Relaxed structures from a DFT study of HCl adsorbed on hydroxylated monoclinic ZrO2(-111), with 2.3 terminal OH, 2.3 bridging OH and 2.3 H2O per nm²

They can include metastable forms and reference structures, such as a clean host or a free molecule. Learned potentials proposed many of the starting structures, and made any amorphous part.

A slab (ClH25O84Zr36), relaxed in r2SCAN+rVV10 with the first 54 atoms held:
146
Lattice="11.9703 0 0 -4.9808 11.1149 0 0 0 28" pbc="T T F"
H 5.86 0.413 5.001
H 0.212 4.119 5
H 6.529 7.819 5
H 2.756 1.686 5.136
H 9.077 5.382 5.142
H 3.428 9.094 5.138
O 3.111 2.58 5.241
H 2.304 3.185 5.204
O -2.541 6.278 5.242
H 8.622 6.88 5.203
O 3.781 9.988 5.242
H 2.974 10.592 5.203
O 6.649 0.411 5.551
O 0.999 4.117 5.552
O 7.317 7.815 5.551
H 7.423 2.475 5.791
H 1.771 6.178 5.792
H -3.879 9.885 5.791
O 7.936 3.178 6.227
O 2.284 6.881 6.227
O -3.366 10.587 6.227
O 10.723 0.509 6.805
O 5.073 4.215 6.805
O -0.578 7.92 6.805
O 4.259 0.51 6.94
O -1.391 4.214 6.941
O 4.928 7.92 6.941
Zr 3.949 6.026 7.35
Zr -1.702 9.731 7.35
Zr 9.599 2.321 7.351
Zr 3.822 2.596 7.441
Zr -1.828 6.301 7.441
Zr 4.492 10.006 7.441
O 8.315 0.715 7.514
O 2.665 4.42 7.515
O -2.986 8.125 7.513
Zr 6.312 0.16 7.612
O 1.773 2 7.566
Zr 0.662 3.865 7.612
O 8.094 5.705 7.568
Zr 6.982 7.569 7.612
O 2.442 9.41 7.565
Zr 0.514 0.441 7.912
Zr 6.833 4.146 7.912
Zr 1.183 7.851 7.912
O 5.869 2.146 8.228
O 0.219 5.851 8.228
O 6.539 9.556 8.228
O -0.573 2.288 8.497
O 5.747 5.994 8.497
O 0.096 9.698 8.497
O 8.567 3.174 8.825
O 2.917 6.88 8.825
O -2.733 10.584 8.825
O 3.778 2.897 9.497
O -1.879 6.598 9.488
O 4.438 10.302 9.492
O 6.679 0.214 9.885
O 1.023 3.902 9.883
O 7.341 7.607 9.874
O 0.886 7.742 10.045
O 0.218 0.337 10.051
O 6.543 4.033 10.051
Zr 5.514 2.046 10.398
Zr -0.132 5.748 10.398
Zr 6.187 9.451 10.396
O 4.249 0.459 10.64
Zr -0.26 2.348 10.689
O -1.403 4.161 10.652
Zr 6.062 6.048 10.658
O 4.918 7.863 10.659
Zr 0.411 9.757 10.658
O 9.727 1.737 10.848
Zr 8.601 3.565 10.846
O 4.086 5.432 10.84
Zr 2.935 7.256 10.844
O -1.559 9.147 10.846
Zr -2.714 10.971 10.843
Zr 8.473 0.14 11.076
Zr 2.815 3.852 11.081
Zr -2.831 7.563 11.067
O 1.795 1.862 11.437
O 8.105 5.565 11.441
O 2.449 9.262 11.435
O 1.656 5.699 11.608
O -3.992 9.413 11.596
O 7.314 2.009 11.655
O 4.58 2.982 12.001
O -1.09 6.696 11.977
O 5.225 10.401 11.976
O -0.249 2.696 12.714
O 6.065 6.386 12.688
O 0.429 10.149 12.687
O 8.924 3.644 13.026
O 3.257 7.311 12.995
O -2.379 11.021 12.995
O 8.084 0.021 13.231
O 2.472 3.752 13.234
O -3.192 7.471 13.21
Zr 1.496 1.749 13.577
Zr 7.816 5.471 13.584
Zr 2.17 9.152 13.579
Zr 7.69 2.026 13.815
O 0.246 0.17 13.91
Zr 2.014 5.727 13.87
O 0.901 7.594 13.873
O 6.331 8.864 13.937
Zr -3.638 9.439 13.854
Zr 4.519 3.304 14.037
O 6.586 3.88 13.991
O 0.004 5.172 14
Zr -1.141 7.033 14.016
Zr 5.176 10.704 14.021
O 5.712 1.472 14.076
Zr 5.04 7.287 14.156
Zr -0.6 10.988 14.169
Zr -1.278 3.599 14.253
O 9.709 1.627 14.432
O 4.073 5.383 14.529
O -1.587 9.101 14.544
O 3.281 1.688 14.678
O -2.411 5.478 14.688
O 3.922 9.087 14.69
O 0.458 2.666 15.241
O 6.71 6.44 15.279
O 1.037 10.051 15.281
H 7.218 7.165 15.689
H 0.928 3.301 15.799
H 1.569 10.663 15.813
O 1.709 5.588 15.935
O -3.984 9.129 15.911
O -0.427 7.071 16.224
O 5.877 10.691 16.224
O 5.024 3.521 16.3
H 5.406 4.412 16.308
H 0.395 6.485 16.268
H -0.089 7.974 16.313
H 6.687 10.095 16.262
H 11.19 0.469 16.386
Cl 7.531 1.753 16.487
H 5.769 2.921 16.534
O 10.032 3.586 16.472
H 2.495 5.583 16.488
H -3.195 9.126 16.461
H 9.344 2.906 16.649
H 9.603 4.446 16.587

A slab (ClH25O84Zr36), relaxed in r2SCAN+rVV10 with the first 54 atoms held:
146
Lattice="11.9703 0 0 -4.9808 11.1149 0 0 0 28" pbc="T T F"
H 5.86 0.413 5.001
H 0.212 4.119 5
H 6.529 7.819 5
H 2.756 1.686 5.136
H 9.077 5.382 5.142
H 3.428 9.094 5.138
O 3.111 2.58 5.241
H 2.304 3.185 5.204
O -2.541 6.278 5.242
H 8.622 6.88 5.203
O 3.781 9.988 5.242
H 2.974 10.592 5.203
O 6.649 0.411 5.551
O 0.999 4.117 5.552
O 7.317 7.815 5.551
H 7.423 2.475 5.791
H 1.771 6.178 5.792
H -3.879 9.885 5.791
O 7.936 3.178 6.227
O 2.284 6.881 6.227
O -3.366 10.587 6.227
O 10.723 0.509 6.805
O 5.073 4.215 6.805
O -0.578 7.92 6.805
O 4.259 0.51 6.94
O -1.391 4.214 6.941
O 4.928 7.92 6.941
Zr 3.949 6.026 7.35
Zr -1.702 9.731 7.35
Zr 9.599 2.321 7.351
Zr 3.822 2.596 7.441
Zr -1.828 6.301 7.441
Zr 4.492 10.006 7.441
O 8.315 0.715 7.514
O 2.665 4.42 7.515
O -2.986 8.125 7.513
Zr 6.312 0.16 7.612
O 1.773 2 7.566
Zr 0.662 3.865 7.612
O 8.094 5.705 7.568
Zr 6.982 7.569 7.612
O 2.442 9.41 7.565
Zr 0.514 0.441 7.912
Zr 6.833 4.146 7.912
Zr 1.183 7.851 7.912
O 5.869 2.146 8.228
O 0.219 5.851 8.228
O 6.539 9.556 8.228
O -0.573 2.288 8.497
O 5.747 5.994 8.497
O 0.096 9.698 8.497
O 8.567 3.174 8.825
O 2.917 6.88 8.825
O -2.733 10.584 8.825
O 3.771 2.881 9.488
O -1.881 6.585 9.5
O 4.437 10.303 9.493
O 6.675 0.192 9.878
O 1.019 3.915 9.89
O 7.343 7.607 9.88
O 6.538 4.037 10.047
O 0.892 7.738 10.046
O 0.216 0.337 10.051
Zr 5.526 2.034 10.394
Zr -0.144 5.748 10.4
Zr 6.189 9.459 10.397
O 4.915 7.869 10.646
O 4.258 0.451 10.675
Zr -0.264 2.352 10.707
O -1.403 4.164 10.681
Zr 6.061 6.046 10.654
Zr 0.411 9.75 10.661
O 9.736 1.733 10.849
O 4.076 5.439 10.833
Zr 2.945 7.274 10.833
O -1.57 9.14 10.814
Zr -2.714 10.961 10.838
Zr 8.591 3.55 10.854
Zr 8.469 0.141 11.082
Zr 2.826 3.841 11.06
Zr -2.834 7.568 11.08
O 1.794 1.855 11.427
O 8.104 5.559 11.444
O 2.449 9.265 11.448
O 7.315 1.994 11.604
O 1.654 5.705 11.64
O -3.994 9.416 11.602
O 4.572 2.993 11.965
O -1.05 6.735 11.998
O 5.236 10.407 11.984
O -0.238 2.687 12.742
O 6.043 6.403 12.679
O 0.391 10.031 12.705
O 8.917 3.606 13.04
O 3.232 7.316 12.982
O -2.391 11.01 12.992
O 8.084 0.014 13.231
O 2.482 3.73 13.215
O -3.198 7.473 13.205
Zr 1.51 1.727 13.558
Zr 7.8 5.461 13.569
Zr 2.16 9.15 13.607
Zr 2.005 5.717 13.782
O 5.668 1.455 13.932
Zr 7.682 2.011 13.861
O 6.546 3.891 13.882
Zr -3.637 9.429 13.876
O 0.257 0.168 13.983
Zr 4.524 3.279 14.006
O 0.027 5.149 14.008
Zr -1.135 7.028 14.037
O 6.332 8.857 13.955
Zr 5.183 10.702 14.03
O 0.949 7.55 14.141
Zr 5.03 7.286 14.159
Zr -0.602 10.977 14.172
Zr -1.314 3.593 14.294
O 9.731 1.602 14.467
O -1.589 9.083 14.546
O 4.007 5.401 14.561
O -2.406 5.471 14.605
O 3.282 1.668 14.684
O 3.919 9.077 14.678
O 0.58 2.749 15.249
O 6.69 6.413 15.264
O 1.093 10.174 15.261
H 7.206 7.108 15.711
H 1.607 10.864 15.711
O 7.347 1.88 15.917
H 1.284 4.13 15.858
O -3.971 9.139 15.937
H 0.343 2.253 16.04
O 1.773 4.999 15.979
H 6.046 2.756 16.24
O 5.226 3.36 16.21
H 5.591 4.254 16.286
H 2.656 4.786 16.311
O -0.809 6.746 16.347
H 6.67 10.023 16.308
O 5.788 10.511 16.267
H 8.121 2.069 16.464
H -3.175 9.105 16.476
H -1.158 5.868 16.602
H 0.127 6.73 16.582
H 10.862 0.234 16.732
Cl 10.236 3.611 16.86
